Relaxed structures from a DFT study of these cases:
- tetrakis(dimethylamido)hafnium adsorbed on a full inhibitor layer of ethanol (bound by EtOH + OH* → C2H5O* + H2O; 4.1 per nm²) on amorphous TiO2 with 4.1 OH per nm²
- the reaction [C2H5O]* + Hf(NMe2)4 → NMe2* + [C2H5O]Hf(NMe2)3 (Hf(NMe2)4 = tetrakis(dimethylamido)hafnium) at a full inhibitor layer of ethanol (bound by EtOH + OH* → C2H5O* + H2O; 4.1 per nm²) on amorphous TiO2 with 4.1 OH per nm²
- tetrakis(dimethylamido)hafnium adsorbed on a full inhibitor layer of ethanol (bound by EtOH + OH* → C2H5O* + H2O; 4.1 per nm²), less one molecule per cell, on amorphous TiO2 with 4.1 OH per nm²
- the reaction O-H* + Hf(NMe2)4 → O-Hf(NMe2)3* + HNMe2 (Hf(NMe2)4 = tetrakis(dimethylamido)hafnium) at a full inhibitor layer of ethanol (bound by EtOH + OH* → C2H5O* + H2O; 4.1 per nm²), less one molecule per cell, on amorphous TiO2 with 4.1 OH per nm²
- the reaction [C2H5O]* + Hf(NMe2)4 → NMe2* + [C2H5O]Hf(NMe2)3 (Hf(NMe2)4 = tetrakis(dimethylamido)hafnium) at a full inhibitor layer of ethanol (bound by EtOH + OH* → C2H5O* + H2O; 4.1 per nm²), less one molecule per cell, on amorphous TiO2 with 4.1 OH per nm²

They can include metastable forms and reference structures, such as a clean host or a free molecule. Learned potentials proposed many of the starting structures, and made any amorphous part.

A slab (C20H54HfN4O75Ti36), relaxed in r2SCAN+rVV10 with the first 47 atoms held:
190
Lattice="13 0 0 -6.5 11.2583 0 0 0 30" pbc="T T F"
O 7.145 3.862 6
O -3.152 5.491 6.403
O 4.19 3.112 6.476
O 3.922 0.177 6.751
Ti 8.773 4.061 6.781
O -2.293 8.465 6.923
O 9.6 2.466 7.042
Ti 5.65 3.967 7.07
Ti -2.344 6.75 7.475
Ti 3.905 1.723 7.724
O 5.365 5.664 7.66
Ti -2.189 10.043 7.885
O -0.652 6.258 7.987
Ti 9.406 1.253 8.396
O 8.118 4.448 8.43
O 4.618 8.38 8.356
O 4.009 11.092 8.418
O 5.609 2.754 8.466
O 7.615 0.843 8.588
O 2.293 1.978 8.579
O -0.467 9.516 8.633
O -3.709 9.711 8.83
Ti 5.281 6.845 9.042
O 4.681 0.531 9.054
O -3.212 6.684 9.059
O 7.301 7.459 9.077
O 1.489 4.777 9.332
O 6.505 10.214 9.357
Ti 4.756 9.804 9.48
Ti 6.247 1.338 9.596
Ti 8.244 5.801 9.605
Ti 0.101 5.889 9.558
Ti -5.105 9.102 9.731
O 9.809 2.031 9.945
O 3.756 6.204 9.909
Ti 1.299 1.832 10.098
Ti 0.307 9.35 10.187
O 2.165 9.78 10.227
O -0.526 1.768 10.281
O 6.402 5.481 10.282
O 0.693 7.411 10.531
Ti 2.87 4.807 10.566
O -1.097 5.112 10.661
O 4.293 3.589 10.766
O 5.373 8.192 10.752
O -0.17 11.157 10.923
O 1.778 0.325 10.963
O 6.799 2.591 11.065
Ti 10.992 1.404 11.19
O 8.906 5.029 11.151
O 1.799 3.08 11.335
O -1.368 8.98 11.312
O 4.391 10.719 11.261
Ti 5.802 4.267 11.446
O -4.412 8.734 11.428
Ti -2.443 4.919 11.818
Ti 2.673 10.081 11.938
O 10.709 3.039 12.147
O 1.996 5.457 12.13
O 8.806 0.684 12.196
Ti -2.858 8.598 12.292
O 4.694 5.646 12.372
Ti 1.489 7.273 12.384
Ti 5.067 7.573 12.385
O 3.143 8.179 12.43
O 0.938 9.394 12.423
O -2.458 6.764 12.488
Ti 7.49 1.826 12.649
Ti 2.204 0.145 12.734
Ti -0.713 10.453 12.652
O -2.682 10.564 12.763
O 6.799 7.006 13.008
O 11.966 1.194 13.072
Ti 1.917 3.499 13.201
O 6.334 3.95 13.329
O 6.196 0.827 13.367
O 2.318 1.726 13.532
O 5.526 9.057 13.457
O -5.487 10.386 13.662
O -2.164 4.754 13.773
Ti -1.412 2.979 13.863
O 0.612 7.053 13.871
O 0.315 3.571 13.996
Ti 7.326 8.363 14.032
Ti 5.536 10.866 14.001
O 8.411 2.641 14.074
O -3.711 8.184 14.07
O -1.045 9.274 14.131
Ti 4.791 5.083 14.193
O 3.604 10.616 14.239
O 3.278 4.122 14.278
Ti -2.913 6.436 14.329
O 4.408 6.788 14.736
O 8.589 5.637 14.913
Ti 7.489 4.209 14.961
Ti -0.112 8.271 15.235
O 10.818 2.435 15.384
H 5.085 0.584 15.508
O -1.528 6.697 15.548
O 12.555 0.008 15.65
O 7.864 0.398 15.617
O 1.539 8.999 15.578
Ti 9.07 1.919 15.748
O 5.979 4.862 15.663
O 6.751 7.994 15.673
H 1.713 1.671 15.846
Ti 2.885 10.143 15.823
H -0.518 4.933 15.863
H 5.748 2.149 16
H 2.274 5.767 16.104
H -5.105 10.482 16.1
C 5.597 1.112 16.31
Ti 5.059 7.467 16.36
O 8.196 3.265 16.476
C -0.953 5.741 16.456
C -5.841 11.174 16.527
O 4.111 8.982 16.63
H -2.507 9.9 16.599
C 6.892 0.432 16.694
C 1.291 1.271 16.768
H 3.957 4.212 16.924
O -0.823 8.762 16.881
O 9.78 0.483 17.01
H 10.185 4.766 16.97
H -0.143 6.256 16.983
H 2.022 7.281 17.006
H -2.804 8.218 17.027
H 0.192 10.656 16.98
C 2.382 6.257 17.081
H 4.947 1.132 17.19
H 0.564 1.987 17.157
C -2.149 9.076 17.234
H 2.097 1.168 17.5
H 11.605 1.248 17.547
C -1.966 5.248 17.46
N 3.771 6.242 17.538
H 6.795 10.732 17.456
H 7.34 0.933 17.563
H 7.949 7.405 17.664
C 4.13 4.84 17.805
H 1.747 5.716 17.796
C 10.773 0.714 18.009
H 7.474 4.974 17.986
H -1.496 4.514 18.119
H 5.177 4.744 18.087
H -2.332 6.076 18.07
O 5.96 7.279 18.146
H 1.232 9.327 18.356
H 4.632 11 18.356
C 7.327 7.075 18.503
H 3.504 4.43 18.609
C -2.242 9.453 18.7
H 9.808 2.485 18.784
C 7.598 5.626 18.85
H -1.606 10.313 18.921
H 6.739 9.583 19.024
H -3.273 9.707 18.959
H 2.779 9.965 18.976
C 10.18 1.522 19.145
H 8.624 5.518 19.21
H 0.407 7.206 19.205
C 1.903 9.366 19.229
H -1.919 8.624 19.333
H 7.555 7.707 19.367
Hf 4.241 7.388 19.492
H 9.351 0.99 19.616
H 6.924 5.293 19.643
N 2.299 8.042 19.656
H 10.941 1.716 19.905
C 1.137 7.271 20.03
C 6.332 9.841 20
H 1.353 9.901 20.023
H 6.112 10.921 20.001
H 1.407 6.252 20.319
N 5.163 9.054 20.287
H 2.894 4.756 20.562
H 7.126 9.69 20.752
H 0.609 7.724 20.885
N 4.537 6.017 20.965
H 4.313 3.926 21.206
C 3.726 4.856 21.262
C 4.571 9.49 21.544
H 4.256 10.544 21.496
H 6.218 7.025 21.724
H 3.689 8.894 21.792
H 6.237 5.271 21.98
C 5.591 6.162 21.953
H 3.297 4.915 22.273
H 5.285 9.401 22.378
H 5.181 6.296 22.965

A slab (C20H54HfN4O75Ti36), relaxed in r2SCAN+rVV10 with the first 47 atoms held:
190
Lattice="13 0 0 -6.5 11.2583 0 0 0 30" pbc="T T F"
O 7.145 3.862 6
O -3.152 5.491 6.403
O 4.19 3.112 6.476
O 3.922 0.177 6.751
Ti 8.773 4.061 6.781
O -2.293 8.465 6.923
O 9.6 2.466 7.042
Ti 5.65 3.967 7.07
Ti -2.344 6.75 7.475
Ti 3.905 1.723 7.724
O 5.365 5.664 7.66
Ti -2.189 10.043 7.885
O -0.652 6.258 7.987
Ti 9.406 1.253 8.396
O 8.118 4.448 8.43
O 4.618 8.38 8.356
O 4.009 11.092 8.418
O 5.609 2.754 8.466
O 7.615 0.843 8.588
O 2.293 1.978 8.579
O -0.467 9.516 8.633
O -3.709 9.711 8.83
Ti 5.281 6.845 9.042
O 4.681 0.531 9.054
O -3.212 6.684 9.059
O 7.301 7.459 9.077
O 1.489 4.777 9.332
O 6.505 10.214 9.357
Ti 4.756 9.804 9.48
Ti 6.247 1.338 9.596
Ti 8.244 5.801 9.605
Ti 0.101 5.889 9.558
Ti -5.105 9.102 9.731
O 9.809 2.031 9.945
O 3.756 6.204 9.909
Ti 1.299 1.832 10.098
Ti 0.307 9.35 10.187
O 2.165 9.78 10.227
O -0.526 1.768 10.281
O 6.402 5.481 10.282
O 0.693 7.411 10.531
Ti 2.87 4.807 10.566
O -1.097 5.112 10.661
O 4.293 3.589 10.766
O 5.373 8.192 10.752
O -0.17 11.157 10.923
O 1.778 0.325 10.963
O 6.799 2.589 11.073
Ti 10.992 1.407 11.191
O 8.908 5.032 11.153
O 1.797 3.081 11.334
O -1.368 8.977 11.303
O 4.388 10.725 11.259
Ti 5.803 4.265 11.446
O -4.409 8.735 11.431
Ti -2.442 4.921 11.82
Ti 2.676 10.081 11.94
O 1.987 5.455 12.13
O 8.802 0.687 12.202
O 10.706 3.042 12.151
Ti -2.849 8.6 12.291
O 4.686 5.638 12.361
Ti 1.487 7.275 12.384
Ti 5.067 7.568 12.383
O 3.139 8.182 12.422
O 0.938 9.395 12.423
O -2.45 6.765 12.492
Ti 2.209 0.152 12.732
Ti 7.49 1.825 12.66
Ti -0.712 10.455 12.651
O -2.677 10.569 12.753
O 6.797 7.004 12.986
O 11.963 1.199 13.079
Ti 1.91 3.506 13.202
O 6.32 3.952 13.34
O 6.199 0.822 13.378
O 5.532 9.067 13.429
O 2.322 1.733 13.529
O -5.481 10.396 13.664
O -2.161 4.757 13.778
Ti -1.42 2.981 13.871
O 0.615 7.051 13.877
O 0.308 3.568 14
Ti 7.334 8.373 14
Ti 5.539 10.866 13.996
O 8.397 2.644 14.094
O -3.708 8.183 14.068
O -1.058 9.257 14.112
Ti 4.781 5.082 14.181
O 3.605 10.616 14.223
O 3.267 4.129 14.286
Ti -2.909 6.44 14.333
O 4.4 6.806 14.686
O 8.589 5.635 14.906
Ti 7.476 4.218 14.975
Ti -0.108 8.277 15.227
O 10.802 2.443 15.395
O 7.868 0.4 15.63
H 5.098 0.45 15.57
O -1.526 6.702 15.559
O 6.749 8.012 15.632
O 1.545 9.007 15.558
O 5.967 4.906 15.659
O 6.044 11.254 15.653
Ti 9.059 1.932 15.77
Ti 2.895 10.146 15.81
H 1.745 1.584 15.881
H -0.487 4.953 15.865
H 5.699 2.057 16.002
H 2.243 5.842 16.135
H -5.149 10.406 16.131
C 5.594 1.026 16.349
Ti 5.059 7.46 16.308
O 8.174 3.284 16.494
C -0.95 5.741 16.465
C -5.869 11.119 16.549
O 4.128 8.981 16.598
C 6.925 0.417 16.731
C 1.302 1.197 16.799
H -2.514 9.877 16.786
H 10.198 4.717 16.918
O -0.793 8.766 16.883
O 9.783 0.478 17.013
H 3.857 4.213 16.966
H -0.163 6.264 17.018
C 2.401 6.319 17.113
H 2.059 7.351 17.061
H -2.747 8.159 17.106
H 0.28 10.642 17.055
H 4.955 1.045 17.237
H 0.593 1.935 17.18
C -2.099 9.018 17.336
C -1.973 5.202 17.436
H 7.813 6.359 17.415
H 2.096 1.068 17.541
N 3.809 6.269 17.505
H 6.737 10.687 17.472
H 7.364 0.967 17.575
H 11.608 1.232 17.57
C 4.137 4.867 17.8
H 1.789 5.786 17.852
H 7.932 8.032 17.937
C 10.763 0.712 18.026
H 5.206 4.744 17.966
H -1.499 4.459 18.082
H -2.367 6.003 18.064
O 6.053 7.183 18.071
C 7.474 7.066 18.178
H 4.604 10.999 18.398
H 1.211 9.037 18.478
H 9.777 2.495 18.75
H 3.582 4.521 18.685
C -2.105 9.288 18.828
H 2.749 9.824 18.929
C 10.156 1.544 19.137
H 6.933 9.328 19.109
H -1.484 10.154 19.068
H -3.123 9.485 19.177
C 1.942 9.182 19.291
H -1.71 8.429 19.376
H 0.631 6.907 19.529
Hf 4.419 7.332 19.483
H 9.33 1.015 19.616
C 7.881 6.594 19.557
H 7.55 5.569 19.732
H 8.969 6.62 19.652
N 2.474 7.926 19.774
H 6.333 10.833 19.821
H 10.909 1.764 19.896
H 5.586 4.344 20.023
C 6.451 9.749 19.99
H 1.415 9.732 20.091
N 5.182 9.109 20.25
C 1.41 7.091 20.289
H 7.458 7.232 20.338
H 1.799 6.124 20.618
H 7.147 9.646 20.84
C 5.217 4.643 21.003
N 4.586 5.944 20.966
H 0.906 7.566 21.147
H 4.452 10.859 21.188
H 4.515 3.868 21.347
C 4.549 9.778 21.375
H 3.551 9.379 21.555
H 6.072 4.635 21.697
C 4.167 6.329 22.304
H 3.657 7.293 22.295
H 5.138 9.669 22.3
H 3.47 5.589 22.725
H 5.022 6.404 22.992

A slab (C12H30O75Ti36), relaxed in r2SCAN+rVV10 with the first 47 atoms held:
153
Lattice="13 0 0 -6.5 11.2583 0 0 0 27.5" pbc="T T F"
O 7.145 3.862 6
O -3.152 5.491 6.403
O 4.19 3.112 6.476
O 3.922 0.177 6.751
Ti 8.773 4.061 6.781
O -2.293 8.465 6.923
O 9.6 2.466 7.042
Ti 5.65 3.967 7.069
Ti -2.344 6.75 7.476
Ti 3.905 1.723 7.724
O 5.365 5.664 7.66
Ti -2.189 10.043 7.885
O -0.652 6.258 7.987
Ti 9.406 1.253 8.396
O 8.118 4.448 8.43
O 4.618 8.38 8.356
O 4.009 11.092 8.418
O 5.609 2.754 8.466
O 7.615 0.843 8.588
O 2.293 1.978 8.579
O -0.467 9.516 8.633
O -3.709 9.711 8.83
Ti 5.281 6.845 9.042
O 4.681 0.531 9.054
O -3.212 6.684 9.059
O 7.301 7.459 9.077
O 1.489 4.777 9.332
O 6.505 10.214 9.357
Ti 4.756 9.804 9.48
Ti 6.247 1.338 9.596
Ti 8.244 5.801 9.605
Ti 0.101 5.889 9.558
Ti -5.105 9.102 9.731
O 9.809 2.031 9.945
O 3.756 6.204 9.909
Ti 1.299 1.832 10.098
Ti 0.307 9.35 10.187
O 2.165 9.78 10.227
O -0.526 1.768 10.281
O 6.402 5.481 10.282
O 0.693 7.411 10.531
Ti 2.87 4.807 10.566
O -1.097 5.112 10.661
O 4.293 3.589 10.766
O 5.373 8.192 10.752
O -0.17 11.157 10.923
O 1.778 0.325 10.963
O 6.798 2.591 11.055
O 8.909 5.027 11.149
Ti 10.99 1.401 11.189
O 1.8 3.08 11.329
O -1.365 8.972 11.306
O 4.397 10.714 11.267
Ti 5.806 4.264 11.443
O -4.395 8.734 11.429
Ti -2.445 4.92 11.822
Ti 2.668 10.092 11.946
O 10.706 3.04 12.143
O 1.996 5.453 12.13
O 8.794 0.7 12.171
Ti -2.838 8.593 12.296
O 4.715 5.639 12.399
Ti 1.485 7.272 12.384
Ti 5.058 7.557 12.379
O 3.146 8.175 12.435
O 0.942 9.399 12.424
O -2.461 6.752 12.511
Ti 7.48 1.835 12.648
Ti 2.196 0.135 12.725
Ti -0.713 10.457 12.654
O -2.684 10.567 12.759
O 6.825 7.039 12.978
O 11.94 1.185 13.073
Ti 1.885 3.49 13.192
O 6.359 3.93 13.306
O 6.194 0.832 13.37
O 2.262 1.711 13.532
O 5.481 9.011 13.536
O -5.528 10.367 13.607
O -2.219 4.732 13.793
Ti -1.439 2.961 13.866
O 0.588 7.058 13.854
O 0.278 3.576 13.978
Ti 7.358 8.389 13.99
Ti 5.486 10.848 13.998
O 8.409 2.612 14.099
O -3.706 8.186 14.076
O -1.049 9.259 14.098
Ti 4.782 5.002 14.218
O 3.543 10.629 14.18
O 3.256 4.078 14.262
Ti -2.939 6.414 14.349
O 4.413 6.707 14.784
O 8.535 5.646 14.925
Ti 7.495 4.16 14.976
Ti -0.144 8.262 15.249
O 10.814 2.402 15.397
O 12.544 0 15.628
H 5.081 0.299 15.58
O 7.834 0.382 15.627
O -1.527 6.669 15.552
O 1.515 8.923 15.647
O 5.921 4.631 15.67
O 6.849 8.075 15.701
Ti 9.072 1.893 15.775
H -0.459 4.931 15.814
Ti 2.829 10.138 15.78
H 1.648 1.702 15.881
H 5.611 1.953 15.915
H -5.104 10.505 16.069
Ti 5.145 7.639 16.199
C 5.547 0.943 16.324
C -0.897 5.718 16.432
O 8.229 3.257 16.503
O 4.148 9.121 16.522
H -2.695 9.812 16.527
C -5.858 11.164 16.513
C 6.9 0.414 16.739
C 1.24 1.269 16.794
O -0.933 8.812 16.829
H -0.079 6.244 16.944
O 9.753 0.439 17.016
H 10.286 4.681 16.956
H -2.867 8.132 17.025
H 0.305 10.654 17.123
H 4.903 0.986 17.207
H 0.497 1.955 17.203
C -2.271 9.042 17.189
C -1.876 5.179 17.447
H 6.788 10.678 17.429
H 7.317 1.034 17.542
H 2.052 1.166 17.519
H 11.549 1.231 17.605
O 5.227 6.725 17.728
H 5.045 4.054 17.927
H 6.965 5.633 17.87
C 10.748 0.617 18.022
H -1.375 4.446 18.082
H -2.263 5.981 18.079
H 4.657 10.892 18.266
C 6.072 5.86 18.464
C -2.375 9.466 18.641
C 5.347 4.583 18.831
H -1.815 10.385 18.819
H -3.42 9.639 18.909
H 9.717 2.257 18.979
C 10.135 1.28 19.237
H -1.973 8.691 19.296
H 6.011 3.935 19.408
H 4.463 4.801 19.432
H 6.39 6.397 19.365
H 9.337 0.664 19.656
H 10.895 1.429 20.007

A slab (C12H30O75Ti36), relaxed in r2SCAN+rVV10 with the first 47 atoms held:
153
Lattice="13 0 0 -6.5 11.2583 0 0 0 27.5" pbc="T T F"
O 7.145 3.862 6
O -3.152 5.491 6.403
O 4.19 3.112 6.476
O 3.922 0.177 6.751
Ti 8.773 4.061 6.781
O -2.293 8.465 6.923
O 9.6 2.466 7.042
Ti 5.65 3.967 7.069
Ti -2.344 6.75 7.476
Ti 3.905 1.723 7.724
O 5.365 5.664 7.66
Ti -2.189 10.043 7.885
O -0.652 6.258 7.987
Ti 9.406 1.253 8.396
O 8.118 4.448 8.43
O 4.618 8.38 8.356
O 4.009 11.092 8.418
O 5.609 2.754 8.466
O 7.615 0.843 8.588
O 2.293 1.978 8.579
O -0.467 9.516 8.633
O -3.709 9.711 8.83
Ti 5.281 6.845 9.042
O 4.681 0.531 9.054
O -3.212 6.684 9.059
O 7.301 7.459 9.077
O 1.489 4.777 9.332
O 6.505 10.214 9.357
Ti 4.756 9.804 9.48
Ti 6.247 1.338 9.596
Ti 8.244 5.801 9.605
Ti 0.101 5.889 9.558
Ti -5.105 9.102 9.731
O 9.809 2.031 9.945
O 3.756 6.204 9.909
Ti 1.299 1.832 10.098
Ti 0.307 9.35 10.187
O 2.165 9.78 10.227
O -0.526 1.768 10.281
O 6.402 5.481 10.282
O 0.693 7.411 10.531
Ti 2.87 4.807 10.566
O -1.097 5.112 10.661
O 4.293 3.589 10.766
O 5.373 8.192 10.752
O -0.17 11.157 10.923
O 1.778 0.325 10.963
O 6.797 2.589 11.06
O 8.907 5.027 11.148
Ti 10.991 1.401 11.188
O 1.8 3.08 11.327
O -1.368 8.974 11.299
O 4.395 10.714 11.269
Ti 5.803 4.267 11.446
O -4.395 8.731 11.429
Ti -2.447 4.921 11.821
Ti 2.667 10.089 11.949
O 10.707 3.042 12.139
O 1.993 5.453 12.129
O 8.787 0.697 12.177
Ti -2.836 8.589 12.295
O 4.71 5.634 12.404
Ti 1.48 7.271 12.387
Ti 5.057 7.549 12.376
O 3.143 8.17 12.435
O 0.939 9.398 12.424
O -2.463 6.75 12.513
Ti -0.72 10.459 12.647
Ti 2.197 0.141 12.723
Ti 7.477 1.835 12.653
O -2.684 10.568 12.751
O 6.827 7.035 12.969
O 11.942 1.19 13.07
Ti 1.88 3.498 13.188
O 6.356 3.935 13.309
O 6.174 0.837 13.366
O 2.254 1.716 13.532
O 5.48 9.003 13.531
O -5.532 10.37 13.593
O -2.236 4.729 13.794
Ti -1.436 2.964 13.861
O 0.587 7.05 13.859
O 0.273 3.592 13.973
Ti 7.361 8.395 13.97
Ti 5.485 10.846 13.987
O 8.411 2.637 14.09
O -3.708 8.185 14.072
O -1.059 9.244 14.088
Ti 4.781 4.989 14.23
O 3.555 10.616 14.17
O 3.246 4.081 14.262
Ti -2.955 6.409 14.351
O 4.434 6.696 14.796
O 8.516 5.651 14.939
Ti 7.487 4.154 14.987
Ti -0.154 8.255 15.246
O 10.831 2.401 15.397
O 7.869 0.395 15.535
O -1.551 6.672 15.559
O 1.501 8.94 15.621
O 6.038 11.243 15.622
O 5.901 4.576 15.683
O 6.862 8.106 15.688
Ti 9.087 1.897 15.758
Ti 2.816 10.142 15.771
H -0.553 10.986 15.77
H 6.14 1.473 15.853
H 1.593 1.742 15.873
H -0.494 4.933 15.863
H -5.091 10.534 16.053
C 6.579 0.521 16.168
Ti 5.16 7.67 16.185
O 8.237 3.24 16.507
C -0.949 5.724 16.464
O 4.122 9.12 16.528
C -5.859 11.174 16.503
C 1.206 1.292 16.786
H -2.916 8.355 16.795
O -0.904 8.801 16.847
H -2.507 10.067 16.843
H 10.23 4.667 16.94
O 9.73 0.444 17.011
H -0.149 6.255 16.997
H 0.449 1.956 17.207
C -2.22 9.08 17.241
H 6.802 10.677 17.418
H 2.026 1.207 17.503
C -1.96 5.191 17.45
H 11.534 1.231 17.584
C 6.643 0.438 17.676
H 7.251 5.989 17.657
O 5.342 6.762 17.712
C 10.742 0.609 18.004
H -2.384 6 18.046
H 0.543 10.734 17.999
H 5.628 0.527 18.069
H 7.241 1.245 18.101
H -1.473 4.481 18.122
H 4.657 10.881 18.226
C 6.377 6.009 18.32
H 6.028 4.978 18.427
C -2.358 9.061 18.752
H 9.717 2.226 19.003
H -3.388 9.287 19.039
H -2.1 8.077 19.149
C 10.148 1.251 19.24
H -1.698 9.795 19.214
H 7.104 7.633 19.534
H 9.365 0.624 19.668
C 6.741 6.612 19.66
H 10.924 1.396 19.995
H 7.528 6.021 20.135
H 5.874 6.633 20.322

A slab (C20H54HfN4O75Ti36), relaxed in r2SCAN+rVV10 with the first 47 atoms held:
190
Lattice="13 0 0 -6.5 11.2583 0 0 0 30" pbc="T T F"
O 7.145 3.862 6
O -3.152 5.491 6.403
O 4.19 3.112 6.476
O 3.922 0.177 6.751
Ti 8.773 4.061 6.781
O -2.293 8.465 6.923
O 9.6 2.466 7.042
Ti 5.65 3.967 7.07
Ti -2.344 6.75 7.475
Ti 3.905 1.723 7.724
O 5.365 5.664 7.66
Ti -2.189 10.043 7.885
O -0.652 6.258 7.987
Ti 9.406 1.253 8.396
O 8.118 4.448 8.43
O 4.618 8.38 8.356
O 4.009 11.092 8.418
O 5.609 2.754 8.466
O 7.615 0.843 8.588
O 2.293 1.978 8.579
O -0.467 9.516 8.633
O -3.709 9.711 8.83
Ti 5.281 6.845 9.042
O 4.681 0.531 9.054
O -3.212 6.684 9.059
O 7.301 7.459 9.077
O 1.489 4.777 9.332
O 6.505 10.214 9.357
Ti 4.756 9.804 9.48
Ti 6.247 1.338 9.596
Ti 8.244 5.801 9.605
Ti 0.101 5.889 9.558
Ti -5.105 9.102 9.731
O 9.809 2.031 9.945
O 3.756 6.204 9.909
Ti 1.299 1.832 10.098
Ti 0.307 9.35 10.187
O 2.165 9.78 10.227
O -0.526 1.768 10.281
O 6.402 5.481 10.282
O 0.693 7.411 10.531
Ti 2.87 4.807 10.566
O -1.097 5.112 10.661
O 4.293 3.589 10.766
O 5.373 8.192 10.752
O -0.17 11.157 10.923
O 1.778 0.325 10.963
O 6.797 2.59 11.065
Ti 10.992 1.405 11.19
O 8.906 5.029 11.151
O 1.799 3.08 11.335
O -1.37 8.98 11.308
O 4.391 10.719 11.261
Ti 5.802 4.267 11.447
O -4.408 8.734 11.428
Ti -2.443 4.92 11.819
Ti 2.672 10.083 11.939
O 10.711 3.04 12.147
O 1.996 5.457 12.13
O 8.803 0.685 12.195
Ti -2.855 8.6 12.295
O 4.694 5.645 12.375
Ti 1.489 7.272 12.383
Ti 5.065 7.573 12.384
O 3.142 8.178 12.431
O 0.937 9.395 12.423
O -2.459 6.764 12.491
Ti -0.715 10.454 12.649
Ti 2.2 0.143 12.733
Ti 7.487 1.827 12.651
O -2.684 10.569 12.761
O 6.797 7.006 13.008
O 11.964 1.194 13.073
Ti 1.914 3.497 13.202
O 6.337 3.947 13.327
O 6.197 0.825 13.372
O 2.31 1.724 13.535
O 5.52 9.054 13.462
O -5.491 10.383 13.66
O -2.169 4.753 13.775
Ti -1.414 2.98 13.864
O 0.61 7.049 13.869
O 0.312 3.573 13.997
Ti 7.322 8.362 14.035
Ti 5.534 10.866 14.001
O 8.412 2.636 14.078
O -3.716 8.183 14.072
O -1.061 9.258 14.111
Ti 4.789 5.079 14.195
O 3.6 10.618 14.237
O 3.277 4.118 14.278
Ti -2.918 6.437 14.33
O 4.405 6.78 14.746
O 8.583 5.638 14.913
Ti 7.489 4.205 14.962
Ti -0.12 8.271 15.225
O 10.819 2.434 15.387
H 5.083 0.544 15.526
O -1.53 6.697 15.549
O 12.556 0.008 15.648
O 7.862 0.397 15.624
O 1.53 8.998 15.571
O 5.976 4.848 15.664
O 6.746 7.993 15.677
Ti 9.072 1.917 15.752
Ti 2.878 10.142 15.818
H 1.717 1.664 15.857
H -0.52 4.934 15.881
H 5.732 2.124 15.984
H 2.259 5.767 16.127
H -5.105 10.473 16.089
C 5.593 1.093 16.316
Ti 5.054 7.469 16.366
O 8.199 3.264 16.479
C -0.963 5.744 16.467
C -5.839 11.162 16.523
O 4.104 8.983 16.626
H -2.526 9.911 16.625
C 6.896 0.432 16.706
C 1.298 1.255 16.777
H 3.956 4.22 16.926
O -0.835 8.776 16.865
O 9.781 0.477 17.009
H 10.174 4.76 16.96
H -0.161 6.263 17.002
H 2.021 7.293 17.013
H -2.811 8.218 17.013
H 0.209 10.659 17.007
C 2.376 6.267 17.098
H 4.946 1.123 17.198
H 0.575 1.969 17.178
C -2.158 9.073 17.236
H 6.798 10.712 17.449
H 2.107 1.14 17.504
H 11.604 1.246 17.547
C -1.989 5.254 17.458
N 3.767 6.248 17.546
H 7.341 0.951 17.565
H 7.947 7.404 17.667
C 4.124 4.845 17.81
H 1.742 5.739 17.824
C 10.778 0.701 18.006
H 7.464 4.972 17.99
H -2.374 6.087 18.049
H -1.527 4.533 18.136
H 5.168 4.747 18.1
O 5.958 7.28 18.152
H 4.645 10.985 18.338
H 1.216 9.264 18.352
C 7.326 7.075 18.507
H 3.491 4.433 18.608
C -2.24 9.412 18.712
H 9.801 2.453 18.811
C 7.593 5.625 18.853
H 2.771 9.924 18.925
H -1.607 10.27 18.949
H 6.732 9.581 19.027
H -3.27 9.653 18.989
C 10.186 1.489 19.157
H 8.62 5.513 19.21
C 1.899 9.335 19.213
H 0.415 7.155 19.299
H -1.905 8.569 19.32
H 7.554 7.705 19.372
Hf 4.248 7.379 19.507
H 9.368 0.942 19.629
H 6.921 5.296 19.649
N 2.306 8.029 19.684
H 10.952 1.68 19.913
C 6.332 9.837 20.006
H 1.361 9.898 19.996
H 6.109 10.916 20.009
C 1.154 7.27 20.11
N 5.167 9.046 20.301
H 1.435 6.27 20.448
H 2.917 4.738 20.564
H 7.133 9.688 20.752
H 0.632 7.764 20.945
N 4.551 6.007 20.977
H 4.341 3.913 21.203
C 3.749 4.839 21.265
H 4.258 10.534 21.513
C 4.582 9.482 21.562
H 6.219 7.028 21.75
H 3.707 8.88 21.819
H 6.252 5.273 21.999
C 5.599 6.158 21.971
H 3.32 4.888 22.277
H 5.304 9.401 22.389
H 5.182 6.284 22.981
